Relaxed crystal structures

Dy2SnS5 (Pbam), relaxed in r2SCAN:
{"group": "Pbam", "cell": {"a": 7.744, "b": 11.316, "c": 3.797}, "sites": [["Dy", "4g", 0.0254, 0.3268, 0], ["Sn", "2b", 0, 0, 0.5], ["S", "2d", 0, 0.5, 0.5], ["S", "4g", 0.168, 0.0977, 0], ["S", "4h", 0.1776, 0.806, 0.5]]}
